Relaxed point defects in PtZn2Nb4 (Cmmm)

Each is one defect in a periodic cell, named by the atoms that it adds and removes. Nearby atoms may have rearranged, and its site needn't be the most stable one. Unless it was free, the lattice is the bulk crystal's, which may come from another functional.

One Zn vacancy (Nb32Pt8Zn15), relaxed in r2SCAN:
55
Lattice="-5.0988 8.793 0 0 -17.586 0 10.1977 -8.793 10.1589" pbc="T T T"
Zn -1.226 -15.396 0
Zn -3.812 -10.986 0
Zn -1.275 -10.991 0
Pt -2.608 -8.723 0
Zn -1.324 -6.586 0
Pt -5.04 -4.466 0
Pt -0.006 -4.402 0
Zn -3.837 -2.204 0
Zn -1.275 -2.198 0
Pt -2.544 0.005 0
Zn -3.824 2.198 0
Nb -0.004 -8.786 1.334
Nb -2.568 -4.411 1.337
Nb 0.018 0.014 1.337
Nb -2.545 4.39 1.334
Nb -0.002 -14.656 2.519
Nb -2.547 -7.326 2.519
Nb -0.003 -5.88 2.54
Nb -0.001 -2.922 2.527
Nb -2.548 -1.475 2.527
Nb -2.546 1.484 2.54
Nb 2.551 -19.075 2.556
Nb -0.001 -11.7 2.556
Nb 2.551 -13.19 3.736
Nb -0.002 -8.792 3.741
Nb 2.551 -4.397 3.741
Nb -0.002 0.001 3.736
Zn 1.275 -15.388 5.069
Zn 3.824 -15.388 5.079
Pt 0.003 -13.187 5.08
Zn 1.275 -10.991 5.079
Zn 3.824 -10.991 5.064
Pt 2.547 -8.795 5.079
Zn 1.275 -6.595 5.09
Zn 3.824 -6.595 5.079
Pt 0.003 -4.394 5.079
Zn 1.275 -2.198 5.079
Zn 3.824 -2.198 5.095
Pt 2.547 -0.002 5.08
Nb 5.097 -17.585 6.423
Nb 2.551 -13.19 6.418
Nb 5.097 -8.792 6.418
Nb 2.551 -4.397 6.423
Nb 7.65 -16.119 7.64
Nb 5.097 -14.656 7.64
Nb 5.097 -11.7 7.603
Nb 2.551 -10.282 7.603
Nb 7.65 -10.268 7.632
Nb 5.096 -5.88 7.619
Nb 5.097 -2.922 7.632
Nb 2.552 1.484 7.619
Nb 7.652 -21.989 8.824
Nb 5.117 -17.572 8.822
Nb 7.63 -13.204 8.822
Nb 5.095 -8.786 8.824
